Relaxed surfaces of MnCo5Ga6 (Immm)

Miller indices refer to the conventional cell with roughly a = 4.0 Å, b = 6.0 Å, c = 12.1 Å. A slab's termination, or an adsorbate's site, needn't be the most stable one. Unless it was free, the lattice is the bulk crystal's, which may come from another functional.

A (123) slab with H added as an adsorbate (40 Co, 48 Ga, 1 H and 8 Mn atoms, net moment 0.1 μB), relaxed in RPBE with the first 48 atoms held:
97
Lattice="10.1706 0 0 -0.3472 14.2639 0 0 0 20.6597" pbc="T T F"
Ga 7.648 0.013 5.551
Ga 5.892 4.623 5.642
Ga 7.475 7.145 5.551
Ga 5.718 11.755 5.642
Ga 4.284 2.292 5.836
Ga 9.318 2.415 5.782
Ga 0.895 4.568 5.792
Ga 2.587 7.025 5.794
Ga 4.11 9.424 5.836
Ga 9.145 9.547 5.782
Ga 0.722 11.7 5.792
Ga 2.414 14.157 5.794
Mn -0.096 7.049 5.892
Mn -0.269 14.181 5.892
Co 1.697 2.173 6.071
Co 6.812 2.326 6.053
Co 3.404 4.662 6.056
Co 8.445 4.809 6.09
Co 5.092 7.03 6.1
Co 1.524 9.304 6.071
Co 6.639 9.458 6.053
Co 3.23 11.794 6.056
Co 8.272 11.941 6.09
Co 4.918 14.162 6.1
Mn 6.771 5.896 7.874
Mn 6.597 13.028 7.874
Co 8.562 1.013 8.033
Ga 5.99 1.194 8.05
Ga 7.704 3.416 8.035
Ga 2.575 3.458 8.005
Ga 4.148 5.866 8.032
Co 8.389 8.145 8.033
Ga 5.817 8.326 8.05
Ga 7.531 10.548 8.035
Ga 2.401 10.59 8.005
Ga 3.974 12.998 8.032
Ga 0.947 1.112 8.096
Co 3.472 1.1 8.066
Co 0.05 3.468 8.053
Co 5.12 3.547 8.115
Ga 9.371 5.829 8.089
Co 1.676 5.873 8.06
Ga 0.774 8.244 8.096
Co 3.298 8.232 8.066
Co -0.123 10.6 8.053
Co 4.946 10.679 8.115
Co 1.503 13.005 8.06
Ga 9.198 12.96 8.089
Co 5.06 6.978 10.046
Ga 9.232 9.42 10.044
Co 4.873 14.112 10.045
Ga 4.352 2.194 10.109
Co 6.871 2.294 10.091
Ga 9.396 2.279 10.065
Co 1.779 2.375 10.124
Ga 0.796 4.692 10.066
Ga 6.022 4.659 10.131
Co 8.491 4.654 10.103
Co -0.054 7.061 10.11
Ga 2.484 7.096 10.117
Ga 4.184 9.33 10.1
Co 6.71 9.418 10.095
Co 1.611 9.499 10.129
Ga 0.617 11.817 10.087
Ga 5.835 11.797 10.119
Co 8.313 11.783 10.102
Co -0.227 14.183 10.107
Ga 2.287 14.237 10.125
Ga 7.42 14.201 10.149
Ga 7.604 7.07 10.183
Mn 3.4 4.619 10.283
Mn 3.217 11.761 10.282
Co 4.879 10.625 12.049
Co 3.522 1.066 12.106
Co 8.641 1.213 12.089
Co 5.073 3.489 12.059
Co 1.723 5.695 12.059
Co 6.762 5.853 12.126
Co 3.382 8.209 12.105
Co 8.551 8.463 12.129
Co 1.544 12.851 12.076
Co 6.584 13.014 12.099
Ga 6.05 1.106 12.324
Mn 0.09 3.485 12.269
Ga 0.917 8.074 12.311
Ga 5.904 8.237 12.322
Mn -0.1 10.582 12.303
Ga 7.347 10.673 12.304
Ga 1.017 0.98 12.375
Ga 7.58 3.488 12.359
Ga 9.271 5.971 12.367
Ga 9.101 13.083 12.369
Ga 4.268 5.898 12.511
Ga 4.095 13.034 12.514
Ga 2.691 3.374 12.608
Ga 2.507 10.518 12.608
H 9.096 9.285 13.37

A (123) slab with H added as an adsorbate (40 Co, 48 Ga, 1 H and 8 Mn atoms, net moment 0.6 μB), relaxed in RPBE with the first 48 atoms held:
97
Lattice="10.1706 0 0 -0.3472 14.2639 0 0 0 20.6597" pbc="T T F"
Ga 7.648 0.013 5.551
Ga 5.892 4.623 5.642
Ga 7.475 7.145 5.551
Ga 5.718 11.755 5.642
Ga 4.284 2.292 5.836
Ga 9.318 2.415 5.782
Ga 0.895 4.568 5.792
Ga 2.587 7.025 5.794
Ga 4.11 9.424 5.836
Ga 9.145 9.547 5.782
Ga 0.722 11.7 5.792
Ga 2.414 14.157 5.794
Mn -0.096 7.049 5.892
Mn -0.269 14.181 5.892
Co 1.697 2.173 6.071
Co 6.812 2.326 6.053
Co 3.404 4.662 6.056
Co 8.445 4.809 6.09
Co 5.092 7.03 6.1
Co 1.524 9.304 6.071
Co 6.639 9.458 6.053
Co 3.23 11.794 6.056
Co 8.272 11.941 6.09
Co 4.918 14.162 6.1
Mn 6.771 5.896 7.874
Mn 6.597 13.028 7.874
Co 8.562 1.013 8.033
Ga 5.99 1.194 8.05
Ga 7.704 3.416 8.035
Ga 2.575 3.458 8.005
Ga 4.148 5.866 8.032
Co 8.389 8.145 8.033
Ga 5.817 8.326 8.05
Ga 7.531 10.548 8.035
Ga 2.401 10.59 8.005
Ga 3.974 12.998 8.032
Ga 0.947 1.112 8.096
Co 3.472 1.1 8.066
Co 0.05 3.468 8.053
Co 5.12 3.547 8.115
Ga 9.371 5.829 8.089
Co 1.676 5.873 8.06
Ga 0.774 8.244 8.096
Co 3.298 8.232 8.066
Co -0.123 10.6 8.053
Co 4.946 10.679 8.115
Co 1.503 13.005 8.06
Ga 9.198 12.96 8.089
Co 5.05 6.978 10.044
Ga 4.336 2.204 10.101
Co 6.867 2.287 10.095
Ga 9.385 2.269 10.086
Co 1.769 2.374 10.128
Co 8.493 4.644 10.103
Ga 0.794 4.688 10.071
Ga 6.022 4.658 10.123
Co -0.049 7.052 10.106
Ga 2.467 7.106 10.127
Ga 4.185 9.333 10.113
Co 6.7 9.426 10.098
Ga 9.222 9.407 10.057
Co 1.61 9.505 10.135
Ga 0.644 11.82 10.063
Ga 5.867 11.801 10.14
Co 8.332 11.786 10.099
Co 4.88 14.109 10.05
Co -0.226 14.186 10.105
Ga 2.29 14.238 10.119
Ga 7.422 14.196 10.115
Ga 7.596 7.064 10.156
Mn 3.396 4.633 10.282
Mn 3.244 11.767 10.289
Co 5.071 3.503 12.049
Co 3.506 1.064 12.104
Co 8.589 1.12 12.114
Co 1.715 5.704 12.07
Co 6.771 5.851 12.104
Co 3.37 8.195 12.109
Co 8.481 8.356 12.09
Co 4.936 10.646 12.062
Co 1.591 12.834 12.066
Co 6.667 13.081 12.122
Mn -0.048 10.562 12.249
Ga 5.988 1.143 12.279
Mn 0.093 3.463 12.279
Ga 5.899 8.231 12.319
Ga 9.194 13.008 12.314
Ga 1.01 0.958 12.383
Ga 7.581 3.476 12.367
Ga 9.273 5.949 12.365
Ga 0.862 8.089 12.386
Ga 7.432 10.652 12.37
Ga 4.279 5.897 12.513
Ga 4.14 13.042 12.526
Ga 2.695 3.381 12.606
Ga 2.55 10.508 12.603
H 7.438 14.217 13.111

A (123) slab with H added as an adsorbate (40 Co, 48 Ga, 1 H and 8 Mn atoms, net moment 0.6 μB), relaxed in RPBE with the first 48 atoms held:
97
Lattice="10.1706 0 0 -0.3472 14.2639 0 0 0 20.6597" pbc="T T F"
Ga 7.648 0.013 5.551
Ga 5.892 4.623 5.642
Ga 7.475 7.145 5.551
Ga 5.718 11.755 5.642
Ga 4.284 2.292 5.836
Ga 9.318 2.415 5.782
Ga 0.895 4.568 5.792
Ga 2.587 7.025 5.794
Ga 4.11 9.424 5.836
Ga 9.145 9.547 5.782
Ga 0.722 11.7 5.792
Ga 2.414 14.157 5.794
Mn -0.096 7.049 5.892
Mn -0.269 14.181 5.892
Co 1.697 2.173 6.071
Co 6.812 2.326 6.053
Co 3.404 4.662 6.056
Co 8.445 4.809 6.09
Co 5.092 7.03 6.1
Co 1.524 9.304 6.071
Co 6.639 9.458 6.053
Co 3.23 11.794 6.056
Co 8.272 11.941 6.09
Co 4.918 14.162 6.1
Mn 6.771 5.896 7.874
Mn 6.597 13.028 7.874
Co 8.562 1.013 8.033
Ga 5.99 1.194 8.05
Ga 7.704 3.416 8.035
Ga 2.575 3.458 8.005
Ga 4.148 5.866 8.032
Co 8.389 8.145 8.033
Ga 5.817 8.326 8.05
Ga 7.531 10.548 8.035
Ga 2.401 10.59 8.005
Ga 3.974 12.998 8.032
Ga 0.947 1.112 8.096
Co 3.472 1.1 8.066
Co 0.05 3.468 8.053
Co 5.12 3.547 8.115
Ga 9.371 5.829 8.089
Co 1.676 5.873 8.06
Ga 0.774 8.244 8.096
Co 3.298 8.232 8.066
Co -0.123 10.6 8.053
Co 4.946 10.679 8.115
Co 1.503 13.005 8.06
Ga 9.198 12.96 8.089
Co 5.068 6.966 10.049
Co 4.876 14.105 10.043
Ga 4.346 2.19 10.106
Co 6.866 2.289 10.094
Ga 9.39 2.278 10.058
Co 1.773 2.377 10.13
Ga 6.017 4.648 10.125
Ga 0.799 4.699 10.066
Co 8.484 4.66 10.102
Co -0.05 7.06 10.109
Ga 2.467 7.104 10.125
Ga 4.184 9.327 10.104
Co 6.704 9.421 10.095
Ga 9.229 9.418 10.058
Co 1.613 9.51 10.125
Ga 0.627 11.826 10.072
Ga 5.85 11.788 10.13
Co 8.32 11.784 10.1
Co -0.226 14.187 10.108
Ga 2.29 14.237 10.124
Ga 7.604 7.073 10.158
Ga 7.421 14.197 10.155
Mn 3.4 4.624 10.294
Mn 3.229 11.758 10.284
Co 5.069 3.479 12.046
Co 3.531 1.056 12.109
Co 8.644 1.224 12.092
Co 1.725 5.706 12.076
Co 6.761 5.863 12.142
Co 3.361 8.206 12.099
Co 8.494 8.368 12.081
Co 4.907 10.617 12.058
Co 1.552 12.847 12.071
Co 6.596 12.996 12.105
Mn 0.101 3.47 12.247
Ga 6.06 1.097 12.324
Ga 5.885 8.23 12.313
Mn -0.078 10.6 12.27
Ga 1.025 0.974 12.379
Ga 7.593 3.508 12.35
Ga 9.268 5.942 12.355
Ga 0.86 8.104 12.383
Ga 7.41 10.637 12.373
Ga 9.102 13.087 12.366
Ga 4.286 5.918 12.507
Ga 4.108 13.025 12.516
Ga 2.691 3.366 12.607
Ga 2.524 10.514 12.607
H 6.805 5.876 13.64

A (123) slab with F added as an adsorbate (40 Co, 1 F, 48 Ga and 8 Mn atoms, net moment 1.2 μB), relaxed in r2SCAN with the first 48 atoms held:
97
Lattice="10.0086 0 0 -0.1656 14.0914 0 0 0 20.5742" pbc="T T F"
Ga 7.438 0.149 5.644
Ga 7.355 7.195 5.644
Ga 5.683 4.648 5.708
Ga 5.6 11.694 5.708
Mn 9.993 0.001 5.847
Ga 9.096 2.456 5.827
Mn 9.91 7.046 5.847
Ga 9.013 9.502 5.827
Ga 4.188 2.367 5.898
Ga 0.776 4.6 5.872
Ga 2.507 7.013 5.881
Ga 4.105 9.412 5.898
Ga 0.693 11.645 5.872
Ga 2.424 14.059 5.881
Co 1.606 2.238 5.995
Co 3.262 4.669 5.985
Co 8.214 4.833 6.05
Co 1.523 9.283 5.995
Co 3.179 11.715 5.985
Co 8.131 11.879 6.05
Co 6.644 2.422 6.051
Co 4.975 7.044 6.068
Co 6.561 9.468 6.051
Co 4.892 14.09 6.068
Mn 6.649 5.865 7.88
Mn 6.566 12.91 7.88
Co 8.346 1.078 8.008
Co 3.362 1.169 8.006
Ga 5.845 1.253 8.021
Co 0.02 3.442 8.002
Ga 7.555 3.433 8.038
Ga 2.491 3.475 7.965
Co 1.64 5.836 8.025
Ga 4.057 5.844 7.974
Co 8.263 8.124 8.008
Co 3.28 8.215 8.006
Ga 5.762 8.298 8.021
Co -0.062 10.488 8.002
Ga 2.408 10.52 7.965
Ga 7.473 10.479 8.038
Co 1.557 12.882 8.025
Ga 3.974 12.89 7.974
Ga 0.869 1.126 8.069
Co 4.999 3.57 8.112
Ga 9.224 5.815 8.066
Ga 0.786 8.171 8.069
Co 4.916 10.616 8.112
Ga 9.141 12.86 8.066
Ga 9.213 2.305 10.002
Ga 0.792 4.67 10.04
Co 5.01 6.904 9.967
Ga 2.456 7.062 9.998
Ga 4.165 9.23 10.049
Ga 9.148 9.356 10.012
Ga 0.708 11.713 10
Co 8.289 11.699 10.045
Co 4.933 13.955 9.956
Ga 2.37 14.078 10.022
Ga 4.244 2.175 10.05
Co 6.723 2.269 10.061
Co 1.74 2.351 10.074
Ga 5.955 4.625 10.08
Co 8.391 4.658 10.118
Co -0.014 7.008 10.092
Ga 7.493 7.029 10.082
Co 6.647 9.33 10.065
Co 1.658 9.399 10.057
Ga 5.869 11.687 10.1
Co -0.099 14.084 10.074
Ga 7.439 14.054 10.106
Mn 3.366 4.627 10.211
Mn 3.284 11.649 10.209
Co 3.46 0.933 11.999
Co 5.05 3.424 12.001
Co 1.942 5.772 12.05
Co 3.344 8.046 11.996
Co 8.357 8.326 12.008
Co 4.931 10.496 11.994
Co 1.733 12.656 12.044
Co 8.495 1.191 12.086
Co 6.669 5.784 12.07
Co 6.671 12.869 12.091
Ga 5.902 1.066 12.177
Ga 7.485 3.447 12.194
Ga 9.02 6.042 12.154
Ga 0.868 8.108 12.202
Ga 5.822 8.125 12.179
Mn 0.022 10.55 12.226
Ga 7.411 10.547 12.201
Ga 9.138 12.935 12.223
Ga 1.018 0.908 12.291
Ga 2.696 3.175 12.331
Mn 0.108 3.328 12.259
Ga 4.327 5.836 12.429
Ga 4.264 12.855 12.399
Ga 2.567 10.298 12.473
F 0.249 5.072 13.367

A (123) slab with F added as an adsorbate (40 Co, 1 F, 48 Ga and 8 Mn atoms, net moment 0.3 μB), relaxed in r2SCAN with the first 48 atoms held:
97
Lattice="10.0086 0 0 -0.1656 14.0914 0 0 0 20.5742" pbc="T T F"
Ga 7.438 0.149 5.644
Ga 7.355 7.195 5.644
Ga 5.683 4.648 5.708
Ga 5.6 11.694 5.708
Mn 9.993 0.001 5.847
Ga 9.096 2.456 5.827
Mn 9.91 7.046 5.847
Ga 9.013 9.502 5.827
Ga 4.188 2.367 5.898
Ga 0.776 4.6 5.872
Ga 2.507 7.013 5.881
Ga 4.105 9.412 5.898
Ga 0.693 11.645 5.872
Ga 2.424 14.059 5.881
Co 1.606 2.238 5.995
Co 3.262 4.669 5.985
Co 8.214 4.833 6.05
Co 1.523 9.283 5.995
Co 3.179 11.715 5.985
Co 8.131 11.879 6.05
Co 6.644 2.422 6.051
Co 4.975 7.044 6.068
Co 6.561 9.468 6.051
Co 4.892 14.09 6.068
Mn 6.649 5.865 7.88
Mn 6.566 12.91 7.88
Co 8.346 1.078 8.008
Co 3.362 1.169 8.006
Ga 5.845 1.253 8.021
Co 0.02 3.442 8.002
Ga 7.555 3.433 8.038
Ga 2.491 3.475 7.965
Co 1.64 5.836 8.025
Ga 4.057 5.844 7.974
Co 8.263 8.124 8.008
Co 3.28 8.215 8.006
Ga 5.762 8.298 8.021
Co -0.062 10.488 8.002
Ga 2.408 10.52 7.965
Ga 7.473 10.479 8.038
Co 1.557 12.882 8.025
Ga 3.974 12.89 7.974
Ga 0.869 1.126 8.069
Co 4.999 3.57 8.112
Ga 9.224 5.815 8.066
Ga 0.786 8.171 8.069
Co 4.916 10.616 8.112
Ga 9.141 12.86 8.066
Ga 4.248 2.18 10.039
Ga 9.212 2.295 10.029
Ga 0.776 4.667 9.998
Co 5.01 6.924 9.97
Ga 2.454 7.046 10.032
Ga 9.142 9.354 9.993
Ga 0.718 11.702 10.007
Co 8.298 11.686 10.043
Co 4.947 13.965 9.955
Ga 2.385 14.084 10.024
Co 1.734 2.345 10.082
Co 6.742 2.285 10.107
Co 8.358 4.619 10.108
Ga 5.917 4.662 10.072
Co -0.02 7.039 10.075
Ga 7.525 7.014 10.092
Ga 4.163 9.234 10.054
Co 6.648 9.318 10.069
Co 1.666 9.395 10.07
Ga 5.881 11.688 10.1
Ga 7.436 14.05 10.083
Co -0.101 14.071 10.083
Mn 3.34 4.608 10.202
Mn 3.298 11.66 10.198
Co 3.476 0.996 12.003
Co 4.998 3.424 11.991
Co 1.776 5.651 12.025
Co 3.363 8.051 12.017
Co 4.951 10.511 12.009
Co 1.782 12.631 12.021
Co 8.524 0.994 12.126
Ga 7.347 3.608 12.145
Co 6.724 5.896 12.08
Co 8.392 8.259 12.075
Co 6.704 12.876 12.079
Ga 1.082 0.897 12.221
Ga 5.902 1.077 12.173
Mn 0.181 3.441 12.234
Ga 9.222 5.902 12.199
Ga 5.801 8.156 12.177
Mn 0.032 10.427 12.212
Ga 7.436 10.53 12.2
Ga 9.212 12.825 12.228
Ga 0.919 8.009 12.262
Ga 4.299 5.826 12.363
Ga 4.289 12.898 12.378
Ga 2.675 3.263 12.452
Ga 2.577 10.302 12.45
F 8.596 2.721 13.407

A (123) slab (40 Co, 48 Ga and 8 Mn atoms), relaxed in r2SCAN with the first 48 atoms held:
96
Lattice="10.0086 0 0 -0.1656 14.0914 0 0 0 20.5742" pbc="T T F"
Ga 7.438 0.149 5.644
Ga 7.355 7.195 5.644
Ga 5.683 4.648 5.708
Ga 5.6 11.694 5.708
Mn 9.993 0.001 5.847
Ga 9.096 2.456 5.827
Mn 9.91 7.046 5.847
Ga 9.013 9.502 5.827
Ga 4.188 2.367 5.898
Ga 0.776 4.6 5.872
Ga 2.507 7.013 5.881
Ga 4.105 9.412 5.898
Ga 0.693 11.645 5.872
Ga 2.424 14.059 5.881
Co 1.606 2.238 5.995
Co 3.262 4.669 5.985
Co 8.214 4.833 6.05
Co 1.523 9.283 5.995
Co 3.179 11.715 5.985
Co 8.131 11.879 6.05
Co 6.644 2.422 6.051
Co 4.975 7.044 6.068
Co 6.561 9.468 6.051
Co 4.892 14.09 6.068
Mn 6.649 5.865 7.88
Mn 6.566 12.91 7.88
Co 8.346 1.078 8.008
Co 3.362 1.169 8.006
Ga 5.845 1.253 8.021
Co 0.02 3.442 8.002
Ga 7.555 3.433 8.038
Ga 2.491 3.475 7.965
Co 1.64 5.836 8.025
Ga 4.057 5.844 7.974
Co 8.263 8.124 8.008
Co 3.28 8.215 8.006
Ga 5.762 8.298 8.021
Co -0.062 10.488 8.002
Ga 2.408 10.52 7.965
Ga 7.473 10.479 8.038
Co 1.557 12.882 8.025
Ga 3.974 12.89 7.974
Ga 0.869 1.126 8.069
Co 4.999 3.57 8.112
Ga 9.224 5.815 8.066
Ga 0.786 8.171 8.069
Co 4.916 10.616 8.112
Ga 9.141 12.86 8.066
Ga 2.535 0.003 10.035
Ga 9.223 2.311 10.005
Co 8.367 4.645 10.049
Ga 0.784 4.666 10.007
Co 5.008 6.911 9.963
Ga 2.453 7.048 10.035
Ga 9.139 9.357 10.005
Ga 0.7 11.712 10.008
Co 8.283 11.69 10.049
Co 4.925 13.956 9.963
Ga 4.246 2.183 10.053
Co 6.729 2.266 10.07
Co 1.745 2.357 10.066
Ga 5.95 4.638 10.099
Co -0.02 7.04 10.071
Ga 7.517 7.007 10.11
Ga 4.163 9.229 10.053
Co 6.645 9.312 10.069
Co 1.662 9.403 10.068
Ga 5.867 11.683 10.099
Co -0.104 14.085 10.071
Ga 7.434 14.052 10.111
Mn 3.358 4.615 10.194
Mn 3.276 11.663 10.193
Co 3.444 1.013 12.025
Co 5.032 3.439 12.005
Co 1.791 5.649 12.025
Co 3.361 8.059 12.025
Co 4.951 10.483 12.004
Co 1.709 12.696 12.023
Co 8.483 1.2 12.083
Co 6.743 5.812 12.09
Co 8.402 8.246 12.084
Co 6.66 12.857 12.091
Ga 0.992 0.982 12.242
Ga 5.902 1.069 12.177
Mn 0.099 3.443 12.23
Ga 7.501 3.47 12.193
Ga 9.227 5.883 12.201
Ga 0.909 8.027 12.246
Ga 5.819 8.115 12.178
Mn 0.016 10.486 12.232
Ga 7.419 10.514 12.194
Ga 9.145 12.928 12.199
Ga 2.652 3.287 12.432
Ga 4.322 5.833 12.367
Ga 2.571 10.334 12.43
Ga 4.238 12.878 12.367
